Relaxed point defects in Zn2SiO4 (Pbca)

Each is one defect in a periodic cell, named by the atoms that it adds and removes. Nearby atoms may have rearranged, and its site needn't be the most stable one. Unless it was free, the lattice is the bulk crystal's, which may come from another functional.

One interstitial C atom (CO64Si16Zn32, charge +4), loosely relaxed in r2SCAN:
113
Lattice="-6.1083 0 -9.6763 -6.1083 0 9.6763 -6.1083 10.9044 0" pbc="T T T"
Si -11.377 9.506 -8.514
O -11.245 8.13 -7.608
O -9.746 5.441 -7.414
O -11.585 10.714 -7.434
O -7.144 2.742 -6.953
Zn -9.721 7.317 -6.723
Zn -8.618 1.576 -6.455
Si -6.949 4.074 -5.986
Zn -10.069 4.614 -5.669
Zn -11.325 10.155 -5.597
O -8.268 4.338 -5.059
O -9.615 9.423 -5.063
O -5.659 3.927 -5.017
O -13.157 9.747 -5.007
O -10.068 6.6 -4.805
O -12.678 6.961 -4.78
O -5.243 1.016 -4.633
O -8.69 1.419 -4.55
Zn -7.045 0.597 -3.962
Zn -8.229 6.1 -4.033
Si -11.379 6.872 -3.807
Si -3.948 1.321 -3.708
Si -10.013 1.336 -3.594
Zn -11.709 3.777 -3.095
Zn -9.505 9.17 -3.099
Zn -5.808 3.664 -3.024
O -11.223 8.215 -2.876
O -4.109 2.701 -2.835
O -10.161 2.697 -2.685
O -5.548 5.548 -2.7
O -11.524 5.649 -2.747
O -3.668 0.133 -2.611
O -9.868 0.112 -2.521
O -8.613 5.639 -2.209
O -6.679 0.093 -2.133
O -7.183 2.656 -2.097
O -8.164 8.22 -2.08
O -14.341 8.123 -1.943
Zn -8.79 3.738 -1.772
Zn -12.602 9.081 -1.769
Zn -6.529 9.282 -1.8
Si -14.372 6.646 -1.253
Si -8.381 6.878 -1.158
Si -7.018 1.346 -1.122
Zn -5.369 6.432 -1.009
Zn -4.315 0.43 -0.881
Zn -11.195 6.103 -0.911
Zn -10.147 0.702 -0.681
O -13.076 6.388 -0.327
O -8.288 1.041 -0.163
O -5.696 1.529 -0.155
O -7.09 6.633 -0.19
O -9.675 6.994 -0.178
O -11.828 1.553 -0.123
O -2.258 1.686 -0.115
O -11.188 4.334 0.134
O -8.617 3.932 0.186
O -5.205 4.555 0.155
O -12.66 9.39 0.199
O -6.59 9.443 0.192
O -16.204 9.756 0.199
O -2.602 3.898 0.275
O -10.07 9.816 0.27
C -2.837 2.621 0.615
Zn -7.03 4.813 0.747
Si -3.83 5.075 0.728
Zn -12.898 4.829 0.827
Zn -14.366 10.094 0.792
Zn -8.285 9.726 0.966
Si -9.93 4.035 1.135
Si -11.393 9.51 1.21
O -3.588 2.346 1.563
Zn -6.008 1.603 1.743
Zn -9.598 7.096 1.804
Zn -11.817 1.682 1.888
O -10.17 2.701 2.062
O -11.186 8.173 2.127
O -9.746 5.24 2.229
O -11.602 10.741 2.269
O -12.832 5.316 2.647
O -6.789 5.275 2.61
O -14.574 10.8 2.61
O -8.222 8.196 2.713
O -8.576 10.68 2.654
O -7.127 2.701 2.804
O -14.181 8.271 2.82
Zn -6.578 7.154 2.916
Zn -8.841 1.724 3.064
Zn -12.565 7.206 3.074
Si -6.956 4.071 3.689
Si -14.357 9.637 3.727
Si -8.368 9.49 3.762
Zn -10.147 4.741 4.043
Zn -11.266 10.246 4.121
O -5.617 3.955 4.609
O -8.248 4.337 4.698
O -13.111 9.891 4.735
O -9.655 9.373 4.753
O -8.722 1.496 5.04
O -10.144 6.562 4.984
O -12.747 6.982 5.024
O -5.204 1.111 5.128
Zn -8.283 6.402 5.456
Zn -7.049 0.754 5.677
Si -11.434 6.802 5.958
Zn -8.624 3.749 6.689
Zn -9.581 9.152 6.746
O -11.245 8.068 7.051
O -8.481 5.588 7.227
O -7.066 2.891 7.532
O -6.985 0.277 7.601
Si -6.934 1.608 8.509
O -9.565 6.405 9.467

One interstitial C atom (CO64Si16Zn32), loosely relaxed in r2SCAN:
113
Lattice="-6.1083 0 -9.6763 -6.1083 0 9.6763 -6.1083 10.9044 0" pbc="T T T"
Si -11.403 9.524 -8.516
Zn -9.537 7.152 -7.861
O -11.209 8.165 -7.6
O -9.756 5.269 -7.37
O -11.652 10.73 -7.442
O -7.11 2.713 -6.82
Zn -8.72 1.639 -6.477
Si -6.926 4.084 -5.923
Zn -11.296 10.159 -5.615
Zn -10.094 4.732 -5.506
O -8.23 4.384 -4.993
O -9.632 9.379 -5.027
O -13.136 9.791 -4.999
O -5.634 3.977 -4.945
O -5.199 1.028 -4.651
O -10.078 6.531 -4.577
O -12.69 6.928 -4.638
O -8.668 1.462 -4.537
Zn -7.008 0.671 -3.984
Zn -8.187 6.181 -4.033
Si -3.894 1.335 -3.723
Si -11.392 6.81 -3.657
Si -10.01 1.361 -3.617
Zn -9.518 9.15 -3.057
Zn -11.923 3.728 -2.997
Zn -5.735 3.772 -2.936
O -4.071 2.687 -2.84
O -10.226 2.728 -2.723
O -5.722 5.741 -2.713
O -11.202 8.167 -2.737
O -3.653 0.125 -2.637
O -11.651 5.61 -2.576
O -9.785 0.155 -2.535
O -8.618 5.619 -2.212
O -6.664 0.155 -2.144
O -8.137 8.17 -2.077
O -7.159 2.711 -2.039
O -14.267 8.175 -2.014
Zn -8.832 3.734 -1.781
Zn -12.565 9.159 -1.759
Zn -6.504 9.243 -1.807
Si -6.951 1.383 -1.094
Si -14.453 6.799 -1.123
Si -8.347 6.822 -1.141
O -4.8 4.191 -0.973
Zn -5.257 6.506 -0.978
Zn -4.025 0.671 -0.814
Zn -11.287 6.17 -0.757
Zn -10.119 0.724 -0.709
O -8.251 1.077 -0.162
O -2.178 1.058 -0.213
O -13.159 6.538 -0.168
O -7.032 6.545 -0.211
O -15.784 6.883 -0.164
O -9.634 6.959 -0.151
O -11.793 1.492 -0.141
O -5.631 1.539 -0.118
O -8.726 3.993 0.19
C -5.194 4.085 0.229
O -11.294 4.385 0.217
O -12.685 9.417 0.206
O -6.594 9.406 0.178
O -16.208 9.806 0.223
O -10.088 9.831 0.219
O -2.462 3.846 0.353
Zn -7.015 4.678 0.739
Zn -13.093 4.762 0.824
Zn -14.352 10.172 0.792
Zn -8.241 10.215 0.799
Si -10.01 4.096 1.174
Si -11.376 9.539 1.169
Si -3.715 3.938 1.369
Zn -11.882 1.719 1.837
Zn -9.497 7.166 1.822
Zn -5.726 1.721 1.891
O -10.202 2.729 2.076
O -11.176 8.182 2.077
O -4.004 2.645 2.323
O -9.792 5.299 2.258
O -11.609 10.74 2.254
O -6.731 5.29 2.609
O -14.704 10.752 2.608
O -12.801 5.286 2.664
O -14.263 8.203 2.714
O -8.557 10.701 2.654
O -7.123 2.717 2.81
O -8.141 8.144 2.818
Zn -8.818 1.732 3.02
Zn -12.587 7.192 2.971
Zn -6.455 7.152 3.062
Si -6.958 4.095 3.702
Si -14.443 9.539 3.674
Si -8.323 9.496 3.736
Zn -10.112 4.752 4.096
Zn -11.272 10.195 4.088
O -8.263 4.378 4.633
O -13.142 9.84 4.607
O -5.672 3.985 4.704
O -9.629 9.408 4.713
O -12.719 7.076 4.932
O -8.702 1.444 4.977
O -5.175 1.067 5.085
O -10.095 6.568 5.058
Zn -7.049 0.714 5.603
Zn -8.242 6.141 5.638
Si -11.434 6.906 5.912
Zn -9.503 9.196 6.687
O -11.211 8.207 6.936
O -6.715 0.205 7.45
O -8.573 5.599 7.474
O -7.192 2.759 7.655
Zn -8.916 3.726 7.987
Si -6.983 1.395 8.546

One interstitial C atom (CO64Si16Zn32, charge -2), loosely relaxed in r2SCAN:
113
Lattice="-6.1083 0 -9.6763 -6.1083 0 9.6763 -6.1083 10.9044 0" pbc="T T T"
O -8.5 3.934 -9.286
Si -11.44 9.545 -8.504
Zn -9.526 7.207 -7.861
O -11.228 8.208 -7.558
O -9.749 5.354 -7.365
O -11.622 10.771 -7.441
O -7.072 2.746 -6.784
Zn -8.718 1.68 -6.524
Si -6.935 4.118 -5.88
Zn -10.103 4.717 -5.567
Zn -11.254 10.123 -5.638
O -13.109 9.784 -5.06
O -8.267 4.385 -4.982
O -9.594 9.393 -4.968
O -5.68 4.023 -4.869
O -5.177 1.025 -4.732
O -12.687 6.931 -4.655
O -8.67 1.458 -4.57
O -10.078 6.533 -4.582
Zn -6.982 0.679 -4.072
Zn -8.228 6.165 -3.996
Si -3.843 1.381 -3.854
Si -11.389 6.826 -3.673
Si -10.001 1.373 -3.636
O -3.867 2.867 -3.272
Zn -11.927 3.727 -3.013
Zn -9.545 9.263 -2.964
Zn -5.623 3.696 -2.807
O -11.204 8.188 -2.751
O -10.216 2.737 -2.731
O -9.833 0.147 -2.572
O -3.72 0.272 -2.639
O -11.644 5.617 -2.596
O -5.563 5.667 -2.507
O -6.847 0.07 -2.246
O -8.598 5.636 -2.16
O -7.211 2.639 -2.078
O -14.262 8.156 -2.072
O -8.185 8.21 -2.031
Zn -8.818 3.74 -1.764
Zn -12.576 9.138 -1.734
Zn -6.475 9.161 -1.736
Si -7.087 1.279 -1.163
Si -14.451 6.819 -1.113
Si -8.341 6.852 -1.084
O -4.672 3.321 -1.02
Zn -10.238 0.687 -0.758
Zn -4.086 0.957 -0.84
Zn -11.287 6.166 -0.778
Zn -5.193 5.969 -0.581
O -8.402 1.054 -0.226
O -2.228 1.113 -0.222
O -13.123 6.587 -0.189
O -5.844 1.199 -0.136
O -11.845 1.516 -0.13
O -7.064 6.622 -0.134
O -15.739 6.986 -0.14
O -9.675 6.981 -0.14
O -8.725 4.012 0.208
C -5.112 4.046 0.158
O -12.735 9.387 0.227
O -6.649 9.456 0.221
O -16.27 9.8 0.198
O -10.147 9.882 0.156
O -11.284 4.409 0.257
Zn -6.929 4.529 0.697
Zn -14.404 10.168 0.741
Zn -8.335 10.243 0.738
Zn -13.07 4.865 0.891
Si -9.994 4.123 1.209
Si -11.41 9.648 1.158
Si -3.735 4.059 1.303
Zn -5.685 2.055 1.627
Zn -9.559 7.192 1.823
Zn -11.871 1.76 1.854
O -10.171 2.736 2.09
O -11.187 8.3 2.129
O -11.599 10.894 2.197
O -3.93 2.772 2.35
O -9.808 5.315 2.313
O -6.71 5.256 2.57
O -14.726 10.676 2.576
O -8.53 10.727 2.62
O -12.779 5.345 2.734
O -7.121 2.708 2.83
O -14.246 8.149 2.805
O -8.161 8.145 2.799
Zn -8.759 1.675 2.941
Zn -6.491 7.116 3.013
Zn -12.519 7.248 3.132
Si -6.953 4.093 3.692
Si -14.422 9.523 3.698
Si -8.314 9.512 3.697
Zn -11.237 10.293 3.984
Zn -10.12 4.716 4.182
O -8.241 4.411 4.624
O -13.079 9.807 4.572
O -5.671 4 4.702
O -9.619 9.455 4.673
O -8.637 1.262 4.872
O -5.177 1.107 5.081
O -12.69 6.967 5.089
O -10.087 6.542 5.153
Zn -6.997 0.65 5.629
Zn -8.224 6.134 5.688
Si -11.398 6.837 6.084
Zn -9.517 9.184 6.646
O -11.211 8.239 6.933
O -6.751 0.163 7.494
O -8.551 5.582 7.522
O -7.195 2.744 7.622
Zn -8.942 3.706 7.995
Si -7.022 1.4 8.544

One interstitial C atom (CO64Si16Zn32, charge -1, atomic moments summing to 0.7 μB), loosely relaxed in r2SCAN:
113
Lattice="-6.1083 0 -9.6763 -6.1083 0 9.6763 -6.1083 10.9044 0" pbc="T T T"
O -8.532 3.908 -9.296
Si -11.413 9.543 -8.518
Zn -9.528 7.18 -7.845
O -11.219 8.192 -7.585
O -11.631 10.761 -7.452
O -9.71 5.321 -7.325
O -7.101 2.732 -6.794
Zn -8.76 1.697 -6.527
Si -6.935 4.101 -5.888
Zn -11.274 10.146 -5.641
Zn -10.1 4.735 -5.513
O -8.25 4.381 -4.967
O -9.615 9.383 -5.021
O -13.118 9.792 -5.038
O -5.663 4.005 -4.892
O -5.184 1.027 -4.71
O -8.673 1.467 -4.577
O -10.082 6.536 -4.57
O -12.703 6.92 -4.646
Zn -6.994 0.688 -4.042
Zn -8.212 6.171 -3.994
Si -3.858 1.358 -3.815
Si -11.403 6.815 -3.666
Si -9.999 1.373 -3.637
O -3.934 2.797 -3.121
Zn -11.935 3.717 -3.015
Zn -9.542 9.204 -3.046
Zn -5.672 3.742 -2.854
O -11.213 8.176 -2.752
O -3.688 0.197 -2.654
O -10.218 2.74 -2.738
O -9.792 0.162 -2.56
O -11.657 5.604 -2.594
O -5.634 5.719 -2.548
O -6.752 0.107 -2.206
O -8.607 5.64 -2.164
O -7.194 2.662 -2.074
O -8.186 8.212 -2.06
O -14.269 8.154 -2.039
Zn -8.82 3.739 -1.77
Zn -12.582 9.141 -1.757
Zn -6.49 9.197 -1.776
Si -7.012 1.324 -1.135
Si -14.46 6.799 -1.111
Si -8.381 6.874 -1.108
O -4.753 3.66 -1.007
Zn -4.047 0.707 -0.819
Zn -11.306 6.156 -0.774
Zn -10.174 0.712 -0.739
Zn -5.268 6.206 -0.687
O -8.316 1.057 -0.196
O -2.204 1.078 -0.223
O -13.146 6.558 -0.174
O -9.699 6.99 -0.152
O -5.723 1.364 -0.139
O -11.818 1.506 -0.136
O -7.11 6.671 -0.128
O -15.763 6.944 -0.137
O -8.705 4.009 0.205
C -5.124 4.241 0.151
O -11.28 4.395 0.242
O -12.694 9.394 0.209
O -6.613 9.451 0.193
O -16.231 9.807 0.203
O -10.102 9.837 0.215
Zn -6.968 4.702 0.698
Zn -14.37 10.156 0.75
Zn -8.267 10.233 0.795
Zn -13.075 4.811 0.872
Si -9.989 4.11 1.192
Si -11.389 9.561 1.175
Si -3.74 4.06 1.321
Zn -11.882 1.753 1.844
Zn -5.705 1.789 1.796
Zn -9.521 7.17 1.818
O -10.182 2.732 2.078
O -11.181 8.221 2.121
O -11.61 10.784 2.238
O -4.011 2.72 2.258
O -9.786 5.304 2.291
O -6.705 5.284 2.59
O -14.693 10.707 2.575
O -8.557 10.737 2.648
O -12.781 5.312 2.713
O -7.114 2.719 2.782
O -14.241 8.17 2.76
O -8.15 8.168 2.788
Zn -8.779 1.699 2.955
Zn -6.482 7.149 3.042
Zn -12.549 7.209 3.085
Si -6.949 4.09 3.679
Si -14.425 9.529 3.677
Si -8.318 9.517 3.714
Zn -10.121 4.731 4.145
Zn -11.256 10.212 4.057
O -8.249 4.378 4.612
O -13.112 9.811 4.596
O -5.67 3.975 4.691
O -9.616 9.423 4.696
O -8.657 1.324 4.892
O -12.702 6.999 5.042
O -5.17 1.08 5.074
O -10.096 6.537 5.133
Zn -7.016 0.676 5.615
Zn -8.239 6.106 5.679
Si -11.413 6.87 6.036
Zn -9.504 9.194 6.674
O -11.211 8.252 6.918
O -6.725 0.181 7.469
O -8.573 5.573 7.515
O -7.194 2.745 7.638
Zn -8.939 3.684 8.009
Si -6.999 1.391 8.543

One interstitial C atom (CO64Si16Zn32, charge +1, atomic moments summing to 0.7 μB), loosely relaxed in r2SCAN:
113
Lattice="-6.1083 0 -9.6763 -6.1083 0 9.6763 -6.1083 10.9044 0" pbc="T T T"
Si -11.4 9.524 -8.514
Zn -9.531 7.16 -7.857
O -11.208 8.158 -7.605
O -9.789 5.26 -7.37
O -11.656 10.728 -7.439
O -7.141 2.725 -6.872
Zn -8.718 1.614 -6.478
Si -6.941 4.09 -5.969
Zn -11.288 10.19 -5.609
Zn -10.098 4.744 -5.477
O -5.632 3.98 -5.011
O -8.226 4.392 -5.013
O -9.637 9.399 -5.01
O -13.131 9.791 -5
O -5.204 1.058 -4.627
O -10.079 6.542 -4.575
O -12.685 6.929 -4.619
O -8.665 1.462 -4.541
Zn -7.016 0.654 -3.974
Zn -8.193 6.197 -4.044
Si -3.898 1.36 -3.7
Si -10.011 1.352 -3.625
Si -11.386 6.818 -3.639
Zn -11.903 3.728 -2.985
Zn -5.786 3.752 -3.048
Zn -9.529 9.182 -3.041
O -4.096 2.72 -2.807
O -10.221 2.715 -2.723
O -5.663 5.69 -2.701
O -11.195 8.17 -2.715
O -3.649 0.157 -2.613
O -11.639 5.609 -2.568
O -9.789 0.14 -2.547
O -8.603 5.613 -2.224
O -6.648 0.156 -2.134
O -8.134 8.169 -2.085
O -7.142 2.719 -2.045
O -14.267 8.159 -2.022
Zn -8.827 3.725 -1.803
Zn -6.524 9.264 -1.821
Zn -12.572 9.156 -1.747
Si -8.341 6.82 -1.159
Si -6.949 1.387 -1.095
Si -14.449 6.79 -1.123
Zn -5.243 6.701 -1.033
O -4.946 4.202 -0.889
Zn -4.027 0.676 -0.784
Zn -10.112 0.714 -0.72
Zn -11.273 6.175 -0.748
O -8.25 1.081 -0.168
O -2.169 1.064 -0.201
O -13.153 6.516 -0.179
O -7.005 6.525 -0.24
O -15.773 6.872 -0.153
O -11.782 1.482 -0.142
O -5.637 1.572 -0.104
O -9.609 6.946 -0.149
O -8.702 3.968 0.176
O -11.281 4.371 0.203
O -12.691 9.412 0.213
O -6.589 9.395 0.174
O -16.203 9.802 0.228
O -10.092 9.831 0.224
O -2.533 3.881 0.29
C -5.26 4.056 0.26
Zn -13.095 4.732 0.778
Zn -7.128 4.828 0.826
Zn -14.351 10.186 0.802
Zn -8.237 10.205 0.801
Si -10 4.075 1.157
Si -11.379 9.526 1.172
Si -3.688 3.929 1.405
Zn -11.882 1.714 1.83
Zn -9.496 7.171 1.827
Zn -5.753 1.683 1.912
O -10.201 2.722 2.072
O -11.177 8.163 2.072
O -9.743 5.284 2.229
O -4.008 2.616 2.284
O -11.616 10.719 2.265
O -12.827 5.289 2.616
O -6.671 5.294 2.629
O -14.693 10.755 2.624
O -14.268 8.194 2.742
O -8.567 10.682 2.655
O -7.126 2.732 2.794
O -8.131 8.128 2.828
Zn -8.824 1.733 3.036
Zn -12.59 7.184 2.97
Zn -6.428 7.176 3.105
Si -6.942 4.085 3.715
Si -14.445 9.539 3.691
Si -8.322 9.483 3.742
Zn -10.093 4.755 4.065
Zn -11.275 10.177 4.1
O -8.25 4.39 4.628
O -13.145 9.834 4.631
O -5.659 3.961 4.712
O -9.629 9.39 4.719
O -12.703 7.049 4.94
O -8.706 1.485 5.001
O -10.085 6.561 5.043
O -5.173 1.065 5.072
Zn -7.049 0.725 5.592
Zn -8.24 6.149 5.641
Si -11.419 6.864 5.912
Zn -9.501 9.186 6.687
O -11.21 8.156 6.979
O -6.718 0.212 7.442
O -8.596 5.589 7.474
O -7.171 2.759 7.665
Zn -8.87 3.714 7.91
Si -6.974 1.388 8.553

One interstitial C atom (CO64Si16Zn32, charge +3, atomic moments summing to 0.7 μB), loosely relaxed in r2SCAN:
113
Lattice="-6.1083 0 -9.6763 -6.1083 0 9.6763 -6.1083 10.9044 0" pbc="T T T"
Si -11.37 9.507 -8.511
O -11.243 8.14 -7.593
O -9.787 5.466 -7.407
O -11.566 10.719 -7.437
O -7.108 2.731 -6.929
Zn -9.732 7.314 -6.689
Zn -8.672 1.617 -6.54
Si -6.926 4.071 -5.988
Zn -10.051 4.588 -5.686
Zn -11.323 10.149 -5.602
O -8.252 4.352 -5.07
O -5.646 3.946 -5.001
O -9.615 9.418 -5.048
O -13.15 9.735 -4.999
O -10.06 6.595 -4.777
O -12.661 6.942 -4.765
O -5.246 1.025 -4.663
O -8.716 1.419 -4.605
Zn -7.058 0.624 -4.011
Zn -8.218 6.107 -4.044
Si -11.369 6.859 -3.781
Si -3.951 1.323 -3.737
Si -10.02 1.34 -3.624
Zn -11.728 3.762 -3.072
Zn -9.524 9.188 -3.072
Zn -5.803 3.675 -3.011
O -4.107 2.704 -2.861
O -11.224 8.207 -2.855
O -10.154 2.703 -2.712
O -11.514 5.637 -2.717
O -5.549 5.561 -2.692
O -3.703 0.15 -2.617
O -9.89 0.114 -2.547
O -6.756 0.092 -2.182
O -8.602 5.642 -2.216
O -7.186 2.664 -2.104
O -8.169 8.224 -2.079
O -14.334 8.121 -1.936
Zn -8.795 3.74 -1.777
Zn -12.593 9.111 -1.77
Zn -6.531 9.281 -1.796
Si -14.368 6.646 -1.238
Si -8.388 6.879 -1.158
Si -7.037 1.332 -1.144
Zn -5.369 6.444 -0.993
Zn -11.229 6.086 -0.86
Zn -4.189 0.581 -0.845
Zn -10.161 0.698 -0.703
O -13.098 6.353 -0.289
O -8.319 1.046 -0.192
O -5.729 1.49 -0.182
O -7.099 6.636 -0.187
O -9.685 6.989 -0.183
O -11.82 1.539 -0.12
O -2.244 1.608 -0.066
O -5.209 4.575 0.147
O -8.626 3.949 0.181
O -11.206 4.322 0.163
O -12.661 9.399 0.193
O -6.588 9.44 0.2
O -16.203 9.743 0.19
O -10.065 9.865 0.255
O -2.618 3.898 0.355
C -3.113 2.574 0.459
Zn -7.025 4.805 0.746
Si -3.819 5.062 0.73
Zn -12.98 4.695 0.814
Zn -14.357 10.128 0.778
Zn -8.277 9.822 0.946
Si -9.932 4.039 1.143
Si -11.387 9.545 1.194
O -3.689 2.295 1.628
Zn -5.733 1.724 1.75
Zn -9.595 7.111 1.801
Zn -11.806 1.691 1.888
O -10.14 2.701 2.073
O -11.183 8.193 2.103
O -9.733 5.247 2.234
O -11.607 10.76 2.264
O -12.797 5.295 2.627
O -6.788 5.269 2.614
O -14.589 10.769 2.608
O -8.547 10.673 2.663
O -7.052 2.693 2.794
O -14.18 8.247 2.844
O -8.223 8.165 2.752
Zn -6.571 7.147 2.922
Zn -8.759 1.715 3.015
Zn -12.555 7.183 3.033
Si -6.934 4.06 3.693
Si -14.358 9.62 3.735
Si -8.361 9.481 3.766
Zn -10.129 4.734 4.045
Zn -11.273 10.25 4.106
O -5.601 3.968 4.627
O -8.23 4.32 4.703
O -13.114 9.886 4.741
O -9.657 9.38 4.751
O -8.719 1.486 5.017
O -10.128 6.555 4.997
O -12.727 6.979 5.007
O -5.226 1.117 5.118
Zn -8.27 6.389 5.459
Zn -7.059 0.743 5.697
Si -11.426 6.806 5.956
Zn -8.618 3.745 6.728
Zn -9.572 9.153 6.746
O -11.244 8.074 7.05
O -8.47 5.587 7.237
O -7.004 0.266 7.618
O -7.078 2.876 7.571
Si -6.976 1.588 8.561
O -9.572 6.413 9.469
